Relaxed structures from a DFT study of these cases:
- a 2-atom Ag cluster on θ-TaN(0001), with a full layer of NH in the places of the next N
- a single Ag adatom on θ-TaN(0001), with a full layer of NH in the places of the next N
- a 3-atom Ag cluster on θ-TaN(0001), with a full layer of NH in the places of the next N
- a 4-atom Ag cluster on θ-TaN(0001), with a full layer of NH in the places of the next N
- a 5-atom Ag cluster on θ-TaN(0001), with a full layer of NH in the places of the next N
- a 6-atom Ag cluster on θ-TaN(0001), with a full layer of NH in the places of the next N

They can include metastable forms and reference structures, such as a clean host or a free molecule. Learned potentials proposed many of the starting structures, and made any amorphous part.

A slab (Ag4H12N48Ta48, net moment 1 μB), relaxed in r2SCAN+rVV10 with the first 36 atoms held:
112
Lattice="10.1499 0 0 -5.0749 8.79 0 0 0 29.4" pbc="T T F"
Ta 0 0 2
Ta 5.075 0 2
Ta 2.537 1.465 2
Ta 7.612 1.465 2
Ta 0 2.93 2
Ta 5.075 2.93 2
Ta -2.538 4.395 2
Ta 2.537 4.395 2
Ta 0 5.86 2
Ta 5.075 5.86 2
Ta -2.538 7.325 2
Ta 2.537 7.325 2
N 3.383 0 3.44
N 8.458 0 3.44
N 0.846 1.465 3.44
N 5.921 1.465 3.44
N -1.692 2.93 3.44
N 3.383 2.93 3.44
N 0.846 4.395 3.44
N 5.921 4.395 3.44
N -1.692 5.86 3.44
N 3.383 5.86 3.44
N -4.229 7.325 3.44
N 0.846 7.325 3.44
Ta 0 0 4.88
Ta 5.075 0 4.88
Ta 2.537 1.465 4.88
Ta 7.612 1.465 4.88
Ta 0 2.93 4.88
Ta 5.075 2.93 4.88
Ta -2.538 4.395 4.88
Ta 2.537 4.395 4.88
Ta 0 5.86 4.88
Ta 5.075 5.86 4.88
Ta -2.538 7.325 4.88
Ta 2.537 7.325 4.88
N 3.385 0 6.316
N 8.459 0 6.316
N 0.846 1.465 6.314
N 5.92 1.464 6.315
N -1.692 2.93 6.314
N 3.383 2.93 6.315
N 0.845 4.395 6.314
N 5.921 4.395 6.314
N -1.692 5.86 6.316
N 3.383 5.86 6.314
N -4.229 7.325 6.314
N 0.845 7.326 6.315
Ta 0.002 0 7.769
Ta 5.075 0 7.778
Ta 2.539 1.465 7.768
Ta 7.611 1.463 7.769
Ta -0.001 2.93 7.769
Ta 5.074 2.928 7.768
Ta 2.536 4.397 7.767
Ta 7.611 4.394 7.769
Ta -0.001 5.862 7.768
Ta 5.076 5.861 7.769
Ta -2.536 7.325 7.77
Ta 2.537 7.327 7.768
N 3.394 -0.001 9.183
N 8.461 0.001 9.168
N 0.846 1.471 9.171
N 5.916 1.456 9.184
N -1.688 2.926 9.172
N 3.382 2.934 9.164
N 0.841 4.393 9.171
N 5.914 4.397 9.172
N -1.694 5.858 9.168
N 3.389 5.864 9.171
N 0.842 7.334 9.181
N 5.922 7.32 9.174
Ta -0.002 0.005 10.64
Ta 7.625 1.444 10.634
Ta 2.553 1.485 10.63
Ta 0 2.928 10.639
Ta 5.05 2.928 10.631
Ta -2.538 4.4 10.64
Ta 2.54 4.393 10.637
Ta -0.024 5.861 10.63
Ta 5.078 5.859 10.64
Ta -2.525 7.306 10.637
Ta 2.549 7.346 10.63
Ta 5.076 0.001 10.682
N 0.858 1.457 11.866
N 5.956 1.522 11.892
N 3.377 2.94 11.858
N 8.447 2.932 11.866
N 0.852 4.406 11.864
N 5.924 4.38 11.867
N -1.698 5.845 11.865
N 3.371 5.861 11.864
N -4.226 7.337 11.868
N 0.879 7.264 11.877
N -1.754 8.788 11.899
N 3.398 8.787 11.864
H 1.067 6.977 12.842
H 2.982 0.052 12.859
H 0.875 1.46 12.88
H 6.092 1.817 12.857
H -1.692 2.937 12.878
H 3.391 2.919 12.88
H 0.873 4.42 12.878
H 5.917 4.364 12.88
H -1.673 5.85 12.878
H 3.354 5.857 12.88
H 5.91 7.341 12.881
H 3.365 8.763 12.877
Ag 0.015 8.769 13.783
Ag 3.81 2.051 15.068
Ag 1.641 7.081 15.241
Ag 5.299 0.259 16.369

A slab (Ag4H12N48Ta48), relaxed in RPBE with the first 36 atoms held:
112
Lattice="10.1499 0 0 -5.0749 8.79 0 0 0 29.4" pbc="T T F"
Ta 0 0 2
Ta 5.075 0 2
Ta 2.537 1.465 2
Ta 7.612 1.465 2
Ta 0 2.93 2
Ta 5.075 2.93 2
Ta -2.538 4.395 2
Ta 2.537 4.395 2
Ta 0 5.86 2
Ta 5.075 5.86 2
Ta -2.538 7.325 2
Ta 2.537 7.325 2
N 3.383 0 3.44
N 8.458 0 3.44
N 0.846 1.465 3.44
N 5.921 1.465 3.44
N -1.692 2.93 3.44
N 3.383 2.93 3.44
N 0.846 4.395 3.44
N 5.921 4.395 3.44
N -1.692 5.86 3.44
N 3.383 5.86 3.44
N -4.229 7.325 3.44
N 0.846 7.325 3.44
Ta 0 0 4.88
Ta 5.075 0 4.88
Ta 2.537 1.465 4.88
Ta 7.612 1.465 4.88
Ta 0 2.93 4.88
Ta 5.075 2.93 4.88
Ta -2.538 4.395 4.88
Ta 2.537 4.395 4.88
Ta 0 5.86 4.88
Ta 5.075 5.86 4.88
Ta -2.538 7.325 4.88
Ta 2.537 7.325 4.88
N 3.383 0 6.335
N 8.459 0 6.335
N 0.846 1.466 6.336
N 5.921 1.464 6.335
N -1.692 2.93 6.335
N 3.383 2.93 6.335
N 0.845 4.395 6.336
N 5.921 4.395 6.335
N -1.692 5.86 6.336
N 3.383 5.86 6.335
N -4.229 7.325 6.336
N 0.845 7.324 6.335
Ta 0 0.001 7.815
Ta 5.074 0 7.814
Ta 2.537 1.465 7.814
Ta 7.613 1.465 7.814
Ta -0.001 2.93 7.815
Ta 5.075 2.93 7.813
Ta -2.537 4.395 7.814
Ta 2.537 4.395 7.814
Ta -0.001 5.86 7.815
Ta 5.075 5.86 7.814
Ta -2.538 7.325 7.815
Ta 2.537 7.325 7.813
N 3.384 0.001 9.239
N 0.845 1.465 9.24
N 5.921 1.465 9.239
N 3.384 2.93 9.239
N 8.457 2.929 9.24
N 0.846 4.396 9.241
N 5.92 4.394 9.239
N -1.691 5.861 9.24
N 3.383 5.86 9.239
N 0.847 7.325 9.24
N 5.919 7.325 9.241
N 3.383 8.789 9.24
Ta 0 0.001 10.728
Ta 5.075 -0.001 10.725
Ta 2.537 1.465 10.727
Ta 7.613 1.465 10.725
Ta -0.001 2.931 10.729
Ta 5.076 2.929 10.721
Ta -2.537 4.395 10.727
Ta 2.537 4.394 10.726
Ta -0.001 5.861 10.728
Ta 5.076 5.86 10.725
Ta -2.538 7.326 10.729
Ta 2.537 7.325 10.721
N 3.383 0.002 11.983
N 8.457 -0.001 11.979
N 0.846 1.468 11.984
N 5.921 1.464 11.976
N -1.693 2.931 11.983
N 3.384 2.93 11.978
N 0.846 4.396 11.983
N 5.92 4.394 11.978
N -1.694 5.861 11.984
N 3.383 5.86 11.977
N 0.847 7.325 11.979
N 5.919 7.325 11.983
H 3.389 0.016 13.003
H 0.85 1.465 13.002
H 5.91 1.484 12.997
H 3.406 2.926 12.997
H 8.444 2.932 13.002
H 0.859 4.401 13.001
H 5.912 4.374 12.997
H -1.693 5.857 13.002
H 3.376 5.874 12.995
H 0.877 7.34 12.998
H 5.909 7.317 13.001
H 3.355 8.772 12.998
Ag 5.087 0.14 15.857
Ag 7.401 1.493 15.883
Ag 5.011 2.92 15.925
Ag 2.398 7.501 15.967

A slab (Ag4H12N48Ta48, net moment 0.8 μB), relaxed in r2SCAN+rVV10 with the first 36 atoms held:
112
Lattice="10.1499 0 0 -5.0749 8.79 0 0 0 29.4" pbc="T T F"
Ta 0 0 2
Ta 5.075 0 2
Ta 2.537 1.465 2
Ta 7.612 1.465 2
Ta 0 2.93 2
Ta 5.075 2.93 2
Ta -2.538 4.395 2
Ta 2.537 4.395 2
Ta 0 5.86 2
Ta 5.075 5.86 2
Ta -2.538 7.325 2
Ta 2.537 7.325 2
N 3.383 0 3.44
N 8.458 0 3.44
N 0.846 1.465 3.44
N 5.921 1.465 3.44
N -1.692 2.93 3.44
N 3.383 2.93 3.44
N 0.846 4.395 3.44
N 5.921 4.395 3.44
N -1.692 5.86 3.44
N 3.383 5.86 3.44
N -4.229 7.325 3.44
N 0.846 7.325 3.44
Ta 0 0 4.88
Ta 5.075 0 4.88
Ta 2.537 1.465 4.88
Ta 7.612 1.465 4.88
Ta 0 2.93 4.88
Ta 5.075 2.93 4.88
Ta -2.538 4.395 4.88
Ta 2.537 4.395 4.88
Ta 0 5.86 4.88
Ta 5.075 5.86 4.88
Ta -2.538 7.325 4.88
Ta 2.537 7.325 4.88
N 3.383 0 6.315
N 8.458 0 6.315
N 0.845 1.464 6.316
N 5.921 1.466 6.314
N -1.691 2.93 6.315
N 3.382 2.931 6.316
N 0.846 4.395 6.316
N 5.922 4.395 6.315
N -1.692 5.859 6.316
N 3.382 5.859 6.315
N -4.229 7.325 6.314
N 0.845 7.326 6.315
Ta 5.074 0.003 7.768
Ta 2.537 1.468 7.768
Ta 7.612 1.464 7.769
Ta 0.003 2.929 7.769
Ta 5.072 2.932 7.767
Ta -2.536 4.395 7.769
Ta 2.536 4.397 7.777
Ta 0.003 5.861 7.768
Ta 5.073 5.858 7.769
Ta -2.537 7.325 7.769
Ta 2.536 7.322 7.768
Ta 5.073 8.787 7.769
N 3.385 0.002 9.174
N 8.457 -0.001 9.171
N 0.841 1.465 9.169
N 5.918 1.467 9.172
N -1.685 2.926 9.176
N 3.377 2.937 9.181
N 0.853 4.392 9.185
N 5.925 4.398 9.169
N -1.691 5.864 9.171
N 3.381 5.854 9.183
N 0.842 7.33 9.167
N 5.92 7.316 9.174
Ta 5.075 0.011 10.643
Ta 7.617 1.448 10.637
Ta 2.534 1.481 10.633
Ta 0.016 2.902 10.638
Ta 5.059 2.946 10.629
Ta -2.532 4.406 10.642
Ta 5.077 5.847 10.632
Ta 0.02 5.883 10.633
Ta -2.523 7.311 10.638
Ta 2.522 7.324 10.63
Ta 5.051 8.773 10.64
Ta 2.534 4.4 10.684
N 3.369 0 11.866
N 0.848 1.429 11.862
N 5.922 1.488 11.866
N 3.403 2.884 11.886
N 8.451 2.937 11.864
N 0.773 4.39 11.883
N 5.939 4.384 11.86
N -1.682 5.845 11.865
N 3.412 5.916 11.909
N -4.218 7.328 11.866
N 0.84 7.339 11.867
N 3.383 8.788 11.869
H 3.617 6.281 12.837
H 8.455 0.032 12.881
H 0.861 1.432 12.876
H 5.926 1.516 12.882
H 3.583 2.618 12.855
H 8.432 2.955 12.878
H 0.468 4.414 12.858
H 5.929 4.352 12.878
H -1.686 5.835 12.88
H -4.186 7.338 12.879
H 0.833 7.287 12.885
H -1.721 8.783 12.879
Ag 2.608 4.52 13.777
Ag 4.67 3.337 15.147
Ag 0.596 5.773 15.151
Ag 2.546 4.407 16.375

A slab (Ag4H12N48Ta48), relaxed in RPBE with the first 36 atoms held:
112
Lattice="10.1499 0 0 -5.0749 8.79 0 0 0 29.4" pbc="T T F"
Ta 0 0 2
Ta 5.075 0 2
Ta 2.537 1.465 2
Ta 7.612 1.465 2
Ta 0 2.93 2
Ta 5.075 2.93 2
Ta -2.538 4.395 2
Ta 2.537 4.395 2
Ta 0 5.86 2
Ta 5.075 5.86 2
Ta -2.538 7.325 2
Ta 2.537 7.325 2
N 3.383 0 3.44
N 8.458 0 3.44
N 0.846 1.465 3.44
N 5.921 1.465 3.44
N -1.692 2.93 3.44
N 3.383 2.93 3.44
N 0.846 4.395 3.44
N 5.921 4.395 3.44
N -1.692 5.86 3.44
N 3.383 5.86 3.44
N -4.229 7.325 3.44
N 0.846 7.325 3.44
Ta 0 0 4.88
Ta 5.075 0 4.88
Ta 2.537 1.465 4.88
Ta 7.612 1.465 4.88
Ta 0 2.93 4.88
Ta 5.075 2.93 4.88
Ta -2.538 4.395 4.88
Ta 2.537 4.395 4.88
Ta 0 5.86 4.88
Ta 5.075 5.86 4.88
Ta -2.538 7.325 4.88
Ta 2.537 7.325 4.88
N 3.383 0.001 6.335
N 8.458 -0.001 6.335
N 0.845 1.465 6.335
N 5.92 1.465 6.335
N -1.691 2.93 6.335
N 3.382 2.931 6.336
N 0.847 4.395 6.336
N 5.92 4.395 6.335
N -1.692 5.86 6.335
N 3.382 5.859 6.336
N -4.23 7.325 6.335
N 0.846 7.325 6.335
Ta 0 0 7.814
Ta 5.075 0 7.813
Ta 2.537 1.466 7.814
Ta 7.613 1.465 7.813
Ta 0.001 2.93 7.814
Ta 5.074 2.931 7.814
Ta -2.537 4.395 7.813
Ta 2.537 4.395 7.819
Ta 0.001 5.86 7.814
Ta 5.074 5.86 7.814
Ta -2.538 7.325 7.813
Ta 2.537 7.324 7.814
N 3.383 0.001 9.24
N 8.458 0 9.239
N 0.845 1.463 9.239
N 5.92 1.465 9.238
N -1.692 2.931 9.239
N 3.382 2.931 9.243
N 0.847 4.395 9.243
N 5.923 4.395 9.238
N -1.692 5.86 9.238
N 3.382 5.857 9.242
N -4.229 7.325 9.239
N 0.844 7.327 9.238
Ta 5.074 0.003 10.725
Ta 2.534 1.466 10.725
Ta 7.612 1.465 10.723
Ta 0.002 2.928 10.725
Ta 5.076 2.933 10.721
Ta -2.535 4.396 10.725
Ta 2.537 4.395 10.75
Ta 0.002 5.862 10.721
Ta 5.075 5.857 10.725
Ta -2.538 7.325 10.723
Ta 2.534 7.324 10.725
Ta 5.073 8.786 10.726
N 3.382 0 11.98
N 0.842 1.459 11.981
N 5.921 1.469 11.978
N -1.691 2.929 11.98
N 3.391 2.917 11.99
N 0.83 4.395 11.99
N 5.924 4.395 11.978
N -1.689 5.862 11.978
N 3.39 5.872 11.997
N 0.844 7.328 11.978
N 5.921 7.322 11.981
N 3.381 8.789 11.981
H 8.453 0.009 12.999
H 0.844 1.463 12.999
H 5.919 1.47 12.996
H 3.477 2.827 13.006
H 8.451 2.931 12.997
H 0.71 4.425 13.006
H 5.909 4.383 12.997
H -1.687 5.861 12.996
H 3.455 5.985 13.013
H -4.219 7.325 12.999
H 0.841 7.309 12.997
H -1.687 8.784 12.997
Ag 2.583 4.475 14.699
Ag 4.668 3.191 16.069
Ag 0.421 5.632 16.063
Ag 2.501 4.34 17.355

A slab (Ag5H12N48Ta48), relaxed in PBEsol with the first 36 atoms held:
113
Lattice="10.1499 0 0 -5.0749 8.79 0 0 0 29.4" pbc="T T F"
Ta 0 0 2
Ta 5.075 0 2
Ta 2.537 1.465 2
Ta 7.612 1.465 2
Ta 0 2.93 2
Ta 5.075 2.93 2
Ta -2.538 4.395 2
Ta 2.537 4.395 2
Ta 0 5.86 2
Ta 5.075 5.86 2
Ta -2.538 7.325 2
Ta 2.537 7.325 2
N 3.383 0 3.44
N 8.458 0 3.44
N 0.846 1.465 3.44
N 5.921 1.465 3.44
N -1.692 2.93 3.44
N 3.383 2.93 3.44
N 0.846 4.395 3.44
N 5.921 4.395 3.44
N -1.692 5.86 3.44
N 3.383 5.86 3.44
N -4.229 7.325 3.44
N 0.846 7.325 3.44
Ta 0 0 4.88
Ta 5.075 0 4.88
Ta 2.537 1.465 4.88
Ta 7.612 1.465 4.88
Ta 0 2.93 4.88
Ta 5.075 2.93 4.88
Ta -2.538 4.395 4.88
Ta 2.537 4.395 4.88
Ta 0 5.86 4.88
Ta 5.075 5.86 4.88
Ta -2.538 7.325 4.88
Ta 2.537 7.325 4.88
N 3.383 0 6.309
N 0.846 1.465 6.308
N 5.92 1.464 6.307
N -1.692 2.93 6.307
N 3.382 2.93 6.308
N 0.846 4.396 6.308
N 5.92 4.395 6.308
N -1.691 5.861 6.308
N 3.383 5.86 6.309
N -4.229 7.325 6.309
N 0.846 7.325 6.309
N 3.383 8.789 6.307
Ta 0 -0.001 7.757
Ta 5.074 -0.001 7.759
Ta 2.537 1.464 7.759
Ta 7.612 1.464 7.755
Ta 0 2.93 7.756
Ta 5.074 2.93 7.757
Ta -2.538 4.396 7.756
Ta 2.537 4.395 7.76
Ta 0 5.86 7.758
Ta 5.074 5.86 7.759
Ta -2.538 7.325 7.76
Ta 2.537 7.324 7.759
N 3.382 -0.001 9.159
N 8.458 0 9.152
N 0.845 1.464 9.153
N 5.92 1.464 9.152
N -1.692 2.93 9.15
N 3.382 2.93 9.156
N 0.846 4.395 9.154
N 5.92 4.394 9.153
N -1.692 5.861 9.154
N 3.383 5.859 9.159
N -4.229 7.324 9.156
N 0.846 7.326 9.157
Ta 5.075 -0.001 10.617
Ta 10.148 0 10.61
Ta 2.536 1.465 10.617
Ta 7.612 1.465 10.607
Ta 0.002 2.931 10.606
Ta 5.076 2.928 10.61
Ta -2.538 4.397 10.606
Ta 2.538 4.393 10.623
Ta -0.001 5.858 10.618
Ta 5.075 5.859 10.617
Ta -2.54 7.324 10.623
Ta 2.537 7.325 10.617
N 3.385 0.002 11.845
N 8.457 0.001 11.833
N 0.843 1.467 11.832
N 5.922 1.464 11.833
N -1.691 2.931 11.822
N 3.388 2.928 11.843
N 0.843 4.399 11.84
N 5.924 4.394 11.832
N -1.687 5.86 11.841
N 3.384 5.863 11.845
N 0.846 7.326 11.843
N 5.916 7.329 11.843
H 3.392 0.011 12.867
H 8.479 0.04 12.865
H 0.787 1.47 12.863
H 5.945 1.503 12.865
H 3.412 2.927 12.869
H -1.675 2.958 12.854
H 5.955 4.347 12.863
H 0.788 4.393 12.871
H -1.665 5.809 12.871
H 3.388 5.874 12.867
H 0.851 7.334 12.865
H 5.903 7.349 12.869
Ag -0.087 3.023 14.937
Ag -2.398 4.362 14.937
Ag -0.154 0.328 14.984
Ag 5.448 2.965 14.988
Ag 7.721 1.646 15.052

A slab (Ag5H12N48Ta48), relaxed in PBEsol with the first 36 atoms held:
113
Lattice="10.1499 0 0 -5.0749 8.79 0 0 0 29.4" pbc="T T F"
Ta 0 0 2
Ta 5.075 0 2
Ta 2.537 1.465 2
Ta 7.612 1.465 2
Ta 0 2.93 2
Ta 5.075 2.93 2
Ta -2.538 4.395 2
Ta 2.537 4.395 2
Ta 0 5.86 2
Ta 5.075 5.86 2
Ta -2.538 7.325 2
Ta 2.537 7.325 2
N 3.383 0 3.44
N 8.458 0 3.44
N 0.846 1.465 3.44
N 5.921 1.465 3.44
N -1.692 2.93 3.44
N 3.383 2.93 3.44
N 0.846 4.395 3.44
N 5.921 4.395 3.44
N -1.692 5.86 3.44
N 3.383 5.86 3.44
N -4.229 7.325 3.44
N 0.846 7.325 3.44
Ta 0 0 4.88
Ta 5.075 0 4.88
Ta 2.537 1.465 4.88
Ta 7.612 1.465 4.88
Ta 0 2.93 4.88
Ta 5.075 2.93 4.88
Ta -2.538 4.395 4.88
Ta 2.537 4.395 4.88
Ta 0 5.86 4.88
Ta 5.075 5.86 4.88
Ta -2.538 7.325 4.88
Ta 2.537 7.325 4.88
N 3.384 0 6.306
N 8.457 0 6.309
N 0.844 1.465 6.308
N 5.922 1.466 6.308
N -1.692 2.93 6.309
N 3.384 2.931 6.308
N 0.846 4.395 6.309
N 5.921 4.395 6.309
N -1.691 5.859 6.308
N 3.383 5.86 6.309
N 0.847 7.324 6.308
N 5.919 7.325 6.308
Ta -0.001 0 7.758
Ta 5.076 0 7.755
Ta 2.537 1.466 7.755
Ta 7.613 1.465 7.76
Ta 0 2.93 7.758
Ta 5.076 2.931 7.758
Ta -2.538 4.395 7.759
Ta 2.538 4.396 7.759
Ta 0.001 5.86 7.758
Ta 5.075 5.86 7.758
Ta -2.538 7.324 7.755
Ta 2.538 7.325 7.76
N 3.382 0 9.148
N 8.458 0 9.161
N 0.847 1.464 9.151
N 5.92 1.466 9.154
N -1.692 2.931 9.159
N 3.383 2.929 9.155
N 0.847 4.395 9.157
N 5.922 4.395 9.157
N -1.692 5.861 9.155
N 3.383 5.86 9.159
N -4.228 7.326 9.151
N 0.846 7.324 9.154
Ta 0.003 0 10.619
Ta 5.074 0 10.602
Ta 2.535 1.464 10.605
Ta 7.612 1.467 10.622
Ta 0.004 2.932 10.615
Ta 5.075 2.927 10.618
Ta -2.537 4.395 10.617
Ta 2.538 4.395 10.617
Ta 0 5.863 10.618
Ta 5.079 5.857 10.615
Ta -2.54 7.326 10.605
Ta 2.537 7.323 10.622
N 3.387 0 11.819
N 8.456 0 11.845
N 0.837 1.468 11.833
N 5.917 1.458 11.841
N -1.689 2.93 11.844
N 3.384 2.928 11.835
N 0.844 4.392 11.844
N 5.919 4.397 11.843
N -1.691 5.862 11.835
N 3.387 5.86 11.844
N 0.842 7.332 11.841
N 5.912 7.322 11.833
H 3.432 0.001 12.854
H 8.47 0 12.867
H 5.87 1.406 12.87
H 0.87 1.471 12.869
H -1.677 2.928 12.866
H 3.351 2.874 12.865
H 0.836 4.373 12.869
H 5.911 4.418 12.869
H -1.724 5.916 12.865
H 3.398 5.863 12.866
H -4.205 7.32 12.869
H 0.795 7.385 12.87
Ag 4.216 1.326 14.94
Ag -0.868 7.449 14.939
Ag 1.843 0.001 15.006
Ag 1.855 2.628 14.959
Ag -3.238 6.165 14.96

A slab (Ag5H12N48Ta48), relaxed in PBEsol with the first 36 atoms held:
113
Lattice="10.1499 0 0 -5.0749 8.79 0 0 0 29.4" pbc="T T F"
Ta 0 0 2
Ta 5.075 0 2
Ta 2.537 1.465 2
Ta 7.612 1.465 2
Ta 0 2.93 2
Ta 5.075 2.93 2
Ta -2.538 4.395 2
Ta 2.537 4.395 2
Ta 0 5.86 2
Ta 5.075 5.86 2
Ta -2.538 7.325 2
Ta 2.537 7.325 2
N 3.383 0 3.44
N 8.458 0 3.44
N 0.846 1.465 3.44
N 5.921 1.465 3.44
N -1.692 2.93 3.44
N 3.383 2.93 3.44
N 0.846 4.395 3.44
N 5.921 4.395 3.44
N -1.692 5.86 3.44
N 3.383 5.86 3.44
N -4.229 7.325 3.44
N 0.846 7.325 3.44
Ta 0 0 4.88
Ta 5.075 0 4.88
Ta 2.537 1.465 4.88
Ta 7.612 1.465 4.88
Ta 0 2.93 4.88
Ta 5.075 2.93 4.88
Ta -2.538 4.395 4.88
Ta 2.537 4.395 4.88
Ta 0 5.86 4.88
Ta 5.075 5.86 4.88
Ta -2.538 7.325 4.88
Ta 2.537 7.325 4.88
N 3.382 0.001 6.308
N 8.458 -0.001 6.307
N 0.846 1.467 6.31
N 5.919 1.467 6.308
N -1.689 2.93 6.308
N 3.384 2.93 6.311
N 0.846 4.393 6.31
N 5.919 4.393 6.308
N -1.692 5.861 6.307
N 3.382 5.859 6.308
N -4.23 7.326 6.307
N 0.845 7.325 6.307
Ta -0.001 0.002 7.757
Ta 5.072 0.001 7.755
Ta 2.538 1.467 7.762
Ta 7.613 1.466 7.752
Ta 0.002 2.93 7.766
Ta 5.076 2.93 7.766
Ta -2.537 4.394 7.753
Ta 2.538 4.393 7.761
Ta -0.001 5.858 7.756
Ta 5.073 5.859 7.755
Ta -2.54 7.326 7.755
Ta 2.535 7.324 7.755
N -1.693 5.862 9.149
N 3.381 8.787 9.149
N 3.378 0.001 9.155
N 0.843 1.477 9.173
N 5.917 1.473 9.165
N -1.679 2.929 9.156
N 3.4 2.93 9.175
N 0.845 4.385 9.172
N 5.917 4.387 9.164
N 3.378 5.86 9.155
N 0.842 7.324 9.152
N 5.916 7.326 9.152
Ta 10.143 0.004 10.608
Ta 2.544 1.468 10.614
Ta 7.621 1.46 10.586
Ta -2.529 4.398 10.587
Ta 2.546 4.391 10.612
Ta -0.008 5.856 10.609
Ta 5.063 5.861 10.6
Ta -2.545 7.325 10.615
Ta 2.53 7.324 10.615
Ta -0.012 8.789 10.6
Ta 0.002 2.931 10.668
Ta 5.083 2.93 10.67
N -1.7 5.866 11.836
N 3.381 5.867 11.841
N 0.841 7.324 11.84
N 5.916 7.326 11.839
N -1.694 8.781 11.841
N 3.376 8.785 11.836
N 0.867 1.424 11.879
N 5.965 1.399 11.873
N 3.35 2.93 11.896
N 8.381 2.931 11.873
N 0.872 4.442 11.889
N 5.965 4.461 11.873
H 6.131 1.041 12.823
H 7.831 2.887 12.76
H 6.149 4.82 12.819
H 8.469 0.027 12.858
H 0.979 1.23 12.88
H 3.049 2.928 12.88
H 1.061 4.7 12.867
H -1.679 5.834 12.859
H 3.413 5.87 12.863
H 0.83 7.317 12.861
H 5.909 7.333 12.861
H -1.67 8.78 12.863
Ag 5.276 2.939 13.663
Ag -0.336 3.056 13.678
Ag 7.55 2.972 15.209
Ag 5.097 2.923 16.243
Ag -0.135 3.037 16.254

A slab (Ag5H12N48Ta48), relaxed in PBEsol with the first 36 atoms held:
113
Lattice="10.1499 0 0 -5.0749 8.79 0 0 0 29.4" pbc="T T F"
Ta 0 0 2
Ta 5.075 0 2
Ta 2.537 1.465 2
Ta 7.612 1.465 2
Ta 0 2.93 2
Ta 5.075 2.93 2
Ta -2.538 4.395 2
Ta 2.537 4.395 2
Ta 0 5.86 2
Ta 5.075 5.86 2
Ta -2.538 7.325 2
Ta 2.537 7.325 2
N 3.383 0 3.44
N 8.458 0 3.44
N 0.846 1.465 3.44
N 5.921 1.465 3.44
N -1.692 2.93 3.44
N 3.383 2.93 3.44
N 0.846 4.395 3.44
N 5.921 4.395 3.44
N -1.692 5.86 3.44
N 3.383 5.86 3.44
N -4.229 7.325 3.44
N 0.846 7.325 3.44
Ta 0 0 4.88
Ta 5.075 0 4.88
Ta 2.537 1.465 4.88
Ta 7.612 1.465 4.88
Ta 0 2.93 4.88
Ta 5.075 2.93 4.88
Ta -2.538 4.395 4.88
Ta 2.537 4.395 4.88
Ta 0 5.86 4.88
Ta 5.075 5.86 4.88
Ta -2.538 7.325 4.88
Ta 2.537 7.325 4.88
N 3.382 -0.001 6.307
N 8.457 0.001 6.307
N 0.846 1.464 6.307
N 5.919 1.468 6.31
N -1.692 2.931 6.307
N 3.386 2.93 6.31
N 0.847 4.395 6.307
N 5.918 4.395 6.313
N -1.692 5.859 6.307
N 3.386 5.86 6.31
N 0.846 7.326 6.307
N 5.919 7.322 6.31
Ta 5.073 0.002 7.756
Ta 2.539 1.463 7.756
Ta 7.61 1.469 7.756
Ta 0.002 2.93 7.753
Ta 5.073 2.932 7.77
Ta 2.542 4.395 7.758
Ta 7.61 4.395 7.757
Ta 0.002 5.86 7.753
Ta 5.074 5.858 7.77
Ta -2.54 7.321 7.756
Ta 2.538 7.327 7.756
Ta 5.073 8.788 7.756
N 8.455 0.007 9.153
N 0.847 1.462 9.152
N 5.914 1.477 9.17
N -1.688 2.933 9.152
N 3.39 2.925 9.169
N 0.852 4.395 9.151
N 5.91 4.395 9.186
N -1.688 5.857 9.151
N 3.39 5.866 9.169
N 0.847 7.329 9.152
N 5.914 7.313 9.17
N -1.695 8.783 9.153
Ta 5.066 0 10.605
Ta 10.141 0.001 10.605
Ta 2.537 1.449 10.606
Ta 7.614 1.48 10.607
Ta 0.008 2.93 10.608
Ta -2.529 4.395 10.598
Ta 2.546 4.396 10.599
Ta 0.008 5.861 10.608
Ta -2.536 7.31 10.607
Ta 2.537 7.342 10.606
Ta 5.071 2.926 10.669
Ta 5.071 5.864 10.669
N 8.454 0.011 11.84
N 0.844 1.465 11.84
N -1.682 2.934 11.84
N 0.847 4.395 11.839
N -1.682 5.855 11.84
N 0.843 7.325 11.84
N -1.696 8.779 11.84
N 5.947 1.411 11.881
N 3.308 2.924 11.886
N 5.966 4.395 11.914
N 3.308 5.867 11.886
N -4.203 7.379 11.882
H 6.149 1.13 12.85
H 2.883 2.944 12.824
H 6.441 4.396 12.831
H 2.882 5.845 12.824
H -3.998 7.661 12.85
H 3.411 0.018 12.862
H 0.824 1.456 12.861
H -1.666 2.913 12.861
H 0.812 4.393 12.859
H -1.666 5.874 12.861
H 0.823 7.331 12.861
H 3.411 8.769 12.861
Ag 4.931 2.841 13.683
Ag 4.93 5.953 13.684
Ag 5.014 4.397 15.858
Ag 5.109 1.764 16.058
Ag 5.105 7.03 16.059
